Relaxed surfaces of O4ZnNa6 (P63mc)

Miller indices refer to the conventional cell with roughly a = 7.5 Å, c = 5.8 Å. A slab's termination, or an adsorbate's site, needn't be the most stable one. Unless it was free, the lattice is the bulk crystal's, which may come from another functional.

A (10-10) slab (24 Na, 16 O and 4 Zn atoms), relaxed in r2SCAN:
44
Lattice="5.813 0 0 0 7.5231 0 0 0 26.9032" pbc="T T F"
Na 3.877 3.762 7.452
Na 0.468 1.685 7.964
Na 0.468 5.838 7.964
O 2.619 2.101 8.33
O 2.619 5.422 8.33
Na 3.358 0 8.515
O 5.72 3.762 8.918
Zn 1.881 3.762 9.126
O 5.553 0 9.345
Na 4.237 2.301 9.978
Na 4.237 5.222 9.978
Na 1.44 1.418 10.476
Na 1.44 6.105 10.476
O 2.57 3.762 11.023
Zn 4.884 0 11.238
O 2.94 0 11.457
Na 0.358 3.762 11.619
O 5.541 1.647 12.168
O 5.541 5.876 12.168
Na 3.262 2.157 12.553
Na 3.262 5.366 12.553
Na 1.271 0 13.05
Na 4.177 0 13.853
Na 0.356 2.157 14.351
Na 0.356 5.366 14.351
O 2.635 1.647 14.735
O 2.635 5.876 14.735
Na 3.264 3.762 15.284
O 0.034 0 15.447
Zn 1.978 0 15.665
O 5.477 3.762 15.88
Na 4.346 1.418 16.427
Na 4.346 6.105 16.427
Na 1.331 2.301 16.926
Na 1.331 5.222 16.926
O 2.646 0 17.558
Zn 4.787 3.762 17.778
O 2.813 3.762 17.986
Na 0.451 0 18.388
O 5.525 2.101 18.573
O 5.525 5.422 18.573
Na 3.375 1.685 18.939
Na 3.375 5.838 18.939
Na 0.971 3.762 19.451

A (11-20) slab (36 Na, 24 O and 6 Zn atoms), relaxed in r2SCAN:
66
Lattice="5.813 0 0 0 13.0303 0 0 0 26.9249" pbc="T T F"
Na 0.314 0.914 7.612
Na 3.22 12.116 7.612
O 2.459 1.107 8.191
Na 3.718 2.998 8.25
Na 0.812 10.032 8.25
O 5.365 11.923 8.191
O 5.553 2.297 9.539
O 2.647 10.733 9.539
Na 4.106 0.524 9.731
Zn 1.704 2.17 9.685
Na 0.296 4.585 9.72
Na 3.202 8.445 9.72
Zn 4.61 10.861 9.685
Na 1.199 12.506 9.731
O 2.448 4.006 9.837
O 5.355 9.024 9.837
Na 4.063 3.033 11.175
Na 1.157 9.997 11.175
Na 3.15 5.614 11.254
Na 0.243 7.417 11.254
O 2.375 1.212 11.351
O 5.282 11.818 11.351
O 5.408 5.271 11.816
O 2.502 7.759 11.816
Na 0.172 0.905 11.905
Na 3.079 12.125 11.905
Na 1.227 3.51 12.011
Na 4.133 9.521 12.011
Na 3.081 1.866 13.462
O 5.361 2.453 13.462
O 2.784 4.356 13.462
Zn 4.741 4.351 13.462
Na 1.209 6.049 13.462
Na 4.115 6.981 13.462
Zn 1.835 8.68 13.462
O 5.691 8.674 13.462
O 2.455 10.577 13.462
Na 0.174 11.164 13.462
Na 1.227 3.51 14.913
Na 4.133 9.521 14.913
Na 0.172 0.905 15.02
Na 3.079 12.125 15.02
O 5.408 5.271 15.109
O 2.502 7.759 15.109
O 2.375 1.212 15.573
O 5.282 11.818 15.573
Na 3.15 5.614 15.671
Na 0.243 7.417 15.671
Na 4.063 3.033 15.75
Na 1.157 9.997 15.75
O 2.448 4.006 17.088
O 5.355 9.024 17.088
Na 4.106 0.524 17.194
Zn 1.704 2.17 17.239
Na 0.296 4.585 17.205
Na 3.202 8.445 17.205
Zn 4.61 10.861 17.239
Na 1.199 12.506 17.194
O 5.553 2.297 17.386
O 2.647 10.733 17.386
O 2.459 1.107 18.734
Na 3.718 2.998 18.675
Na 0.812 10.032 18.675
O 5.365 11.923 18.734
Na 0.314 0.914 19.312
Na 3.22 12.116 19.312

A (21-30) slab (60 Na, 40 O and 10 Zn atoms), relaxed in r2SCAN with the first 66 atoms held:
110
Lattice="5.813 0 0 0 19.9042 0 0 0 30.49" pbc="T T F"
O 2.621 16.444 11.69
Na 0.352 6.71 11.902
Na 1.333 18.792 11.909
O 2.621 6.116 12.016
O 5.527 14.029 12.155
Na 1.333 12.24 12.335
Na 0.352 16.246 12.262
O -0.001 4.265 12.372
Zn 1.966 4.265 12.372
Na 3.258 14.425 12.613
Na 4.239 2.598 12.693
Na 1.333 1.668 12.872
Na 0.352 9.744 12.952
O 2.906 0 13.193
Zn 4.872 0 13.193
Na 4.239 11.93 13.23
Na 3.258 7.924 13.303
O 2.621 10.14 13.41
O 5.527 18.053 13.549
Na 4.239 5.377 13.656
Na 3.258 17.459 13.663
O 5.527 7.726 13.875
O 2.621 3.648 14.153
Na 1.333 5.997 14.372
Na 0.352 13.819 14.364
O 2.621 13.225 14.478
O 5.527 1.234 14.618
Na 0.352 3.45 14.725
O -0.001 11.374 14.835
Zn 1.966 11.374 14.835
Na 1.333 19.348 14.798
Na 3.258 1.63 15.075
Na 4.239 9.706 15.156
Na 1.333 8.776 15.334
Na 0.352 16.852 15.415
O 2.906 7.109 15.655
Zn 4.872 7.109 15.655
Na 4.239 19.038 15.692
Na 3.258 15.032 15.765
O 2.621 17.249 15.872
O 5.527 5.258 16.012
Na 3.258 4.664 16.126
Na 4.239 12.485 16.118
O 5.527 14.834 16.337
O 2.621 10.757 16.615
Na 0.352 1.023 16.827
Na 1.333 13.106 16.834
O 2.621 0.429 16.941
O 5.527 8.342 17.08
Na 0.352 10.559 17.187
Na 1.333 6.553 17.26
O -0.001 18.482 17.297
Zn 1.966 18.482 17.297
Na 3.258 8.739 17.538
Na 4.239 16.815 17.618
Na 1.333 15.885 17.797
Na 0.352 4.057 17.877
O 2.906 14.217 18.118
Zn 4.872 14.217 18.118
Na 3.258 2.237 18.228
Na 4.239 6.243 18.155
O 2.621 4.453 18.335
O 5.527 12.366 18.474
Na 3.258 11.772 18.588
Na 4.239 19.594 18.581
O 5.527 2.039 18.8
Na 0.507 15.416 8.087
Na 3.915 17.581 8.317
Na 3.416 13.617 8.438
O 2.652 15.71 8.616
O 5.561 13.537 9.035
Na 1.005 11.688 9.467
Na 0.476 19.419 9.475
O 2.627 18.876 9.653
O 5.75 17.143 9.755
Zn 1.908 17.047 9.882
Na 4.301 15.44 10.242
Na 1.394 14.411 10.43
Na 0.488 2.685 10.609
O 2.845 12.643 10.621
Na 3.315 0.864 10.675
Na 3.903 4.804 10.735
Zn 4.813 12.781 10.71
O 2.653 2.973 11.04
Na 3.367 10.398 11.218
O 5.526 11 11.203
Na 4.204 18.2 11.188
O 5.554 0.629 11.381
O 2.648 17.853 19.109
Na 1.297 0.282 19.302
O 2.619 7.483 19.287
Na 0.461 8.085 19.272
O 5.56 15.51 19.45
Zn 1.906 5.702 19.78
Na 0.997 13.678 19.755
Na 0.409 17.619 19.815
O 5.751 5.84 19.869
Na 3.394 15.797 19.881
Na 4.3 4.071 20.06
Na 1.394 3.042 20.248
Zn 4.814 1.436 20.608
O 2.843 1.339 20.735
O 5.534 19.511 20.837
Na 3.912 6.794 21.023
Na 3.382 18.968 21.015
O 2.655 4.945 21.455
O 5.558 2.773 21.874
Na 0.509 4.865 22.052
Na 1.008 0.901 22.173
Na 3.414 3.066 22.403
